Relaxed structures: In0.5Ga0.5P/In0.25Al0.625Ga0.125P on GaAs(001)

Each layer is strained to the substrate's lattice, and an alloy is one quasirandom cell.

A superlattice of the two layers (Al13Ga16In19P48), relaxed in r2SCAN:
96
Lattice="7.9917 0 0 0 7.9917 0 0 0 33.3953" pbc="T T T"
Ga 4.047 4.012 0.708
Ga 7.934 4.02 0.671
Ga 4.056 7.963 0.696
In 7.94 7.974 0.717
P 1.989 4.005 1.911
P 2.116 7.989 2.025
P 5.996 4.078 2.073
P 5.878 7.896 2.186
In 2.044 2.041 3.503
Ga 5.955 5.949 3.521
In 2.033 5.957 3.511
In 5.961 2.029 3.562
P 7.885 5.99 4.867
P 0.022 1.99 4.996
P 4.102 5.883 4.988
P 3.986 2.11 5.118
Ga 4.033 4.037 6.465
In 7.962 4.032 6.456
In 7.954 7.945 6.459
In 4.029 7.955 6.46
P 2.108 4.107 7.823
P 5.89 4 7.931
P 1.995 7.879 7.937
P 5.992 0.005 8.045
In 2.032 2.031 9.283
Ga 5.956 2.036 9.301
Ga 2.037 5.957 9.276
Ga 5.964 5.965 9.285
P 0.005 5.884 10.535
P 7.886 2.112 10.646
P 3.999 5.996 10.642
P 4.1 1.991 10.755
Ga 4.021 4.031 11.989
Ga 7.958 4.038 12.001
Ga 4.034 7.951 12.028
In 7.968 7.958 11.992
P 2.009 4.001 13.249
P 5.972 4.11 13.344
P 2.097 0.003 13.366
P 5.908 7.873 13.461
In 2.047 2.043 14.845
In 5.957 2.034 14.794
Ga 5.954 5.95 14.832
In 2.038 5.957 14.843
P 7.88 5.892 16.192
P 7.972 2.104 16.283
P 4.111 5.974 16.325
P 4.031 2.009 16.42
Ga 7.929 4.022 17.641
In 7.929 7.968 17.633
Al 4.044 4.016 17.68
Al 4.055 7.967 17.658
P 1.983 4.027 18.866
P 2.091 7.966 18.935
P 5.995 4.011 19.078
P 5.9 7.98 19.15
In 2.007 2.018 20.395
Al 5.984 2.012 20.415
In 2.006 5.978 20.454
Ga 5.983 5.983 20.465
P 4.101 2.01 21.834
P 7.887 1.998 21.817
P 4.089 5.988 21.893
P 7.897 5.996 21.875
Al 7.942 3.976 23.149
Al 4.042 0.025 23.155
Al 7.945 0.023 23.151
Al 4.038 3.977 23.15
P 1.996 0.1 24.398
P 2.004 3.9 24.377
P 5.997 0.004 24.532
P 5.98 3.994 24.511
Al 2.012 2.013 25.812
Al 5.981 2.011 25.826
In 2.017 5.984 25.824
Al 5.979 5.981 25.829
P 7.981 2.09 27.097
P 4.009 1.989 27.172
P 7.884 5.904 27.193
P 4.108 6.004 27.269
Al 4.031 3.975 28.514
Ga 7.935 3.973 28.539
Al 4.044 0.022 28.559
In 7.935 0.027 28.567
P 2.003 3.979 29.738
P 2.098 0.015 29.865
P 5.963 3.965 29.932
P 5.886 0.016 30.062
Al 5.962 2.028 31.346
Ga 5.955 5.949 31.302
In 2.029 5.952 31.295
In 2.037 2.039 31.352
P 7.883 2.09 32.706
P 7.89 5.905 32.653
P 4.114 2.009 32.817
P 4.092 5.971 32.761
